Relaxed structures from a DFT study of these cases:
- the reaction Sr* + F* + CH4(g) → Sr(CH3)* + HF(g) at a top Sr atom (originally bonded to 7 F) on SrF2(111)
- the reaction Sr(CH3)* + F* → Sr vacancy + SrF(CH3)(g) at a top Sr atom (originally bonded to 7 F) on SrF2(111)
- the reaction Sr* + 2 F* → Sr vacancy + SrF2(g) at a top Sr atom (originally bonded to 7 F) on SrF2(111)
- the reaction Sr* + 2 F* + CH4(g) → Sr vacancy + SrF(CH3)(g) + HF(g) at a top Sr atom (originally bonded to 7 F) on SrF2(111)
- the etch reaction SrF2(s) + CH4(g) → SrF(CH3)(g) + HF(g) of bulk SrF2 (Fm-3m)
- the reaction Sr* + F* + Al(CH3)3(g) → Sr(CH3)* + AlF(CH3)2(g) at a top Sr atom (originally bonded to 7 F) on SrF2(111)
- the reaction Sr* + 2 F* + Al(CH3)3(g) → Sr vacancy + SrF(CH3)(g) + AlF(CH3)2(g) at a top Sr atom (originally bonded to 7 F) on SrF2(111)
- a top Sr atom (originally bonded to 7 F) carrying 1 CH3 (the surface has 1 F fewer) on SrF2(111)

They can include metastable forms and reference structures, such as a clean host or a free molecule. Learned potentials proposed many of the starting structures, and made any amorphous part.

A slab (1 C, 53 F, 3 H and 27 Sr atoms), relaxed in r2SCAN+rVV10 with the first 18 atoms held:
84
Lattice="12.2258 0 0 6.1129 10.5879 0 0 0 27.5" pbc="T T F"
F 2.039 3.528 6.001
F 6.114 3.528 6.001
F 10.19 3.528 6
F 4.077 7.057 6.001
F 8.152 7.057 6.001
F 12.227 7.057 6.001
F 6.114 10.587 6.001
F 10.19 10.587 6
F 14.265 10.586 6.001
Sr 4.076 2.352 6.808
Sr 8.152 2.352 6.808
Sr 12.227 2.352 6.808
Sr 6.114 5.881 6.809
Sr 10.189 5.881 6.808
Sr 14.265 5.881 6.808
Sr 8.152 9.41 6.808
Sr 12.227 9.41 6.808
Sr 16.302 9.41 6.809
F 2.039 1.175 7.653
F 6.115 1.175 7.653
F 10.189 1.175 7.653
F 4.077 4.705 7.651
F 8.152 4.704 7.653
F 12.227 4.704 7.651
F 6.114 8.234 7.653
F 10.189 8.234 7.653
F 14.265 8.234 7.651
F 4.076 2.351 9.285
F 8.152 2.352 9.286
F 12.227 2.351 9.285
F 6.115 5.881 9.285
F 10.189 5.881 9.285
F 14.264 5.881 9.283
F 8.152 9.41 9.288
F 12.227 9.41 9.285
F 16.303 9.411 9.285
Sr 2.039 1.175 10.131
Sr 6.116 1.176 10.13
Sr 10.188 1.176 10.131
Sr 4.075 4.705 10.126
Sr 8.152 4.702 10.13
Sr 12.228 4.705 10.126
Sr 6.114 8.234 10.131
Sr 10.189 8.234 10.131
Sr 14.264 8.233 10.126
F 4.082 0.002 10.979
F 12.221 0.002 10.979
F 2.039 3.528 10.972
F 6.111 3.53 10.972
F 10.193 3.53 10.973
F 4.077 7.057 10.972
F 8.152 7.051 10.979
F 12.227 7.058 10.972
F 14.265 10.583 10.973
F 2.039 1.174 12.605
F 6.137 1.189 12.613
F 10.166 1.189 12.613
F 4.072 4.707 12.604
F 8.152 4.678 12.613
F 12.232 4.708 12.603
F 6.115 8.234 12.606
F 10.188 8.235 12.607
F 14.264 8.228 12.604
Sr 2.039 3.529 13.448
Sr 10.205 3.537 13.45
Sr 4.076 7.057 13.449
Sr 12.227 7.058 13.449
Sr 4.079 0 13.452
Sr 12.225 0 13.452
Sr 6.099 3.537 13.45
Sr 8.152 7.055 13.453
Sr 14.264 10.569 13.451
F 4.073 2.352 14.247
F 12.23 2.352 14.247
F 6.112 5.884 14.247
F 10.191 5.884 14.247
F 12.225 9.407 14.247
F 16.304 9.407 14.246
F 14.265 5.881 14.255
F 8.151 9.411 14.251
C 8.152 2.351 15.033
H 7.289 1.855 15.521
H 9.012 1.85 15.52
H 8.153 3.346 15.52

A molecule (1 C, 1 F, 3 H and 1 Sr atoms), relaxed in r2SCAN+rVV10:
6
pbc="F F F"
Sr 0.306 1.555 0.759
F -1.435 2.238 1.714
C 0.293 -0.661 -0.469
H 0.682 -1.487 0.144
H -0.726 -0.959 -0.749
H 0.879 -0.686 -1.398
